Relaxed structures: At

Sheets with different numbers of (100) layers were taken from layered At, stacked as in the bulk. Each sheet stands free in vacuum, and its atoms and in-plane lattice relaxed.

At (Cmce), relaxed in HSE06+D3 (VASP):
{"group": "Cmce", "cell": {"a": 8.069, "b": 4.74, "c": 10.011}, "sites": [["At", "8f", 0, 0.1674, 0.1232]]}

At (Cmce), relaxed in rVV10 (our DFT code):
{"group": "Cmce", "cell": {"a": 7.605, "b": 4.702, "c": 10.121}, "sites": [["At", "8f", 0, 0.1892, 0.1245]]}

At (Cmce), relaxed in r2SCAN+D3(BJ) (our DFT code):
{"group": "Cmce", "cell": {"a": 7.7, "b": 4.682, "c": 10.093}, "sites": [["At", "8f", 0, 0.1762, 0.1241]]}

At (Cmce), relaxed in r2SCAN+D3(BJ)-ATM (our DFT code):
{"group": "Cmce", "cell": {"a": 7.749, "b": 4.691, "c": 10.105}, "sites": [["At", "8f", 0, 0.1754, 0.124]]}

A sheet of At (Cmce), 1 layer, relaxed in HSE06+D3 (VASP):
4
Lattice="4.7342 0 0 0 10.1023 0 0 0 13" pbc="T T F"
At 3.955 1.244 6.5
At 1.588 3.807 6.5
At 3.146 6.295 6.5
At 0.779 8.859 6.5

A sheet of At (Cmce), 1 layer, relaxed in rVV10 (our DFT code):
4
Lattice="4.6317 0 0 0 10.2958 0 0 0 13" pbc="T T F"
At 3.772 1.285 6.5
At 1.456 3.863 6.5
At 3.175 6.432 6.5
At 0.859 9.011 6.5

A sheet of At (Cmce), 1 layer, relaxed in r2SCAN+D3(BJ) (our DFT code):
4
Lattice="4.603 0 0 0 10.3245 0 0 0 13" pbc="T T F"
At 3.82 1.281 6.5
At 1.518 3.882 6.5
At 3.085 6.443 6.5
At 0.783 9.044 6.5

A sheet of At (Cmce), 2 layers, relaxed in HSE06+D3 (VASP):
8
Lattice="4.7379 0 0 0 10.0607 0 0 0 16.8007" pbc="T T F"
At 3.952 1.239 6.345
At 1.583 3.791 6.345
At 3.155 6.269 6.345
At 0.786 8.822 6.345
At 1.583 1.239 10.455
At 3.952 3.791 10.455
At 0.786 6.269 10.455
At 3.155 8.822 10.455

A sheet of At (Cmce), 2 layers, relaxed in rVV10 (our DFT code):
8
Lattice="4.6726 0 0 0 10.198 0 0 0 16.8007" pbc="T T F"
At 3.796 1.271 6.475
At 1.459 3.828 6.475
At 3.213 6.37 6.475
At 0.877 8.927 6.475
At 1.459 1.271 10.325
At 3.796 3.828 10.325
At 0.877 6.37 10.325
At 3.213 8.927 10.325

A sheet of At (Cmce), 2 layers, relaxed in r2SCAN+D3(BJ) (our DFT code):
8
Lattice="4.6434 0 0 0 10.214 0 0 0 16.8007" pbc="T T F"
At 3.84 1.267 6.446
At 1.518 3.84 6.446
At 3.125 6.374 6.446
At 0.803 8.947 6.446
At 1.518 1.267 10.354
At 3.84 3.84 10.354
At 0.803 6.374 10.354
At 3.125 8.947 10.354

A sheet of At (Cmce), 3 layers, relaxed in HSE06+D3 (VASP):
12
Lattice="4.7393 0 0 0 10.0431 0 0 0 20.6014" pbc="T T F"
At 3.952 1.238 6.219
At 1.583 3.784 6.219
At 3.157 6.26 6.219
At 0.787 8.805 6.219
At 1.578 1.235 10.301
At 3.947 3.787 10.301
At 0.792 6.256 10.301
At 3.162 8.808 10.301
At 3.952 1.238 14.383
At 1.583 3.784 14.383
At 3.157 6.26 14.383
At 0.787 8.805 14.383

A sheet of At (Cmce), 3 layers, relaxed in rVV10 (our DFT code):
12
Lattice="4.6978 0 0 0 10.1545 0 0 0 20.6014" pbc="T T F"
At 3.814 1.267 6.471
At 1.466 3.811 6.471
At 3.232 6.344 6.471
At 0.883 8.888 6.471
At 1.469 1.267 10.301
At 3.818 3.811 10.301
At 0.88 6.344 10.301
At 3.229 8.888 10.301
At 3.814 1.267 14.13
At 1.466 3.811 14.13
At 3.232 6.344 14.13
At 0.883 8.888 14.13

A sheet of At (Cmce), 3 layers, relaxed in r2SCAN+D3(BJ) (our DFT code):
12
Lattice="4.6582 0 0 0 10.1748 0 0 0 20.6014" pbc="T T F"
At 3.848 1.262 6.414
At 1.519 3.825 6.414
At 3.139 6.35 6.414
At 0.81 8.913 6.414
At 1.52 1.263 10.301
At 3.849 3.825 10.301
At 0.81 6.35 10.301
At 3.139 8.912 10.301
At 3.848 1.262 14.187
At 1.519 3.825 14.187
At 3.139 6.35 14.187
At 0.81 8.913 14.187

A sheet of At (Cmce), 4 layers, relaxed in HSE06+D3 (VASP):
16
Lattice="4.7414 0 0 0 10.0334 0 0 0 24.4021" pbc="T T F"
At 3.95 1.236 6.103
At 1.58 3.781 6.103
At 3.162 6.252 6.103
At 0.791 8.798 6.103
At 1.58 1.235 10.179
At 3.951 3.781 10.179
At 0.79 6.252 10.179
At 3.161 8.798 10.179
At 3.951 1.235 14.224
At 1.58 3.781 14.224
At 3.161 6.252 14.224
At 0.79 8.798 14.224
At 1.58 1.236 18.299
At 3.95 3.781 18.299
At 0.791 6.252 18.299
At 3.162 8.798 18.299

A sheet of At (Cmce), 4 layers, relaxed in rVV10 (our DFT code):
16
Lattice="4.7043 0 0 0 10.1377 0 0 0 24.4021" pbc="T T F"
At 3.818 1.265 6.475
At 1.466 3.803 6.475
At 3.239 6.334 6.475
At 0.887 8.872 6.475
At 1.467 1.265 10.298
At 3.819 3.803 10.298
At 0.885 6.334 10.298
At 3.237 8.872 10.298
At 3.819 1.265 14.104
At 1.467 3.803 14.104
At 3.237 6.334 14.104
At 0.885 8.872 14.104
At 1.466 1.265 17.927
At 3.818 3.803 17.927
At 0.887 6.334 17.927
At 3.239 8.872 17.927

A sheet of At (Cmce), 4 layers, relaxed in r2SCAN+D3(BJ) (our DFT code):
16
Lattice="4.6676 0 0 0 10.1513 0 0 0 24.4021" pbc="T T F"
At 3.854 1.26 6.389
At 1.52 3.816 6.389
At 3.148 6.335 6.389
At 0.814 8.892 6.389
At 1.52 1.259 10.27
At 3.854 3.816 10.27
At 0.814 6.335 10.27
At 3.147 8.892 10.27
At 3.854 1.259 14.132
At 1.52 3.816 14.132
At 3.147 6.335 14.132
At 0.814 8.892 14.132
At 1.52 1.26 18.013
At 3.854 3.816 18.013
At 0.814 6.335 18.013
At 3.148 8.892 18.013

A sheet of At (Cmce), 4 layers, relaxed in r2SCAN+D3(BJ)-ATM (our DFT code):
16
Lattice="4.6721 0 0 0 10.1587 0 0 0 24.4021" pbc="T T F"
At 3.859 1.261 6.365
At 1.523 3.819 6.365
At 3.149 6.34 6.365
At 0.813 8.898 6.365
At 1.524 1.26 10.258
At 3.86 3.819 10.258
At 0.812 6.34 10.258
At 3.148 8.899 10.258
At 3.86 1.26 14.144
At 1.524 3.819 14.144
At 3.148 6.34 14.144
At 0.812 8.899 14.144
At 1.523 1.261 18.037
At 3.859 3.819 18.037
At 0.813 6.34 18.037
At 3.149 8.898 18.037
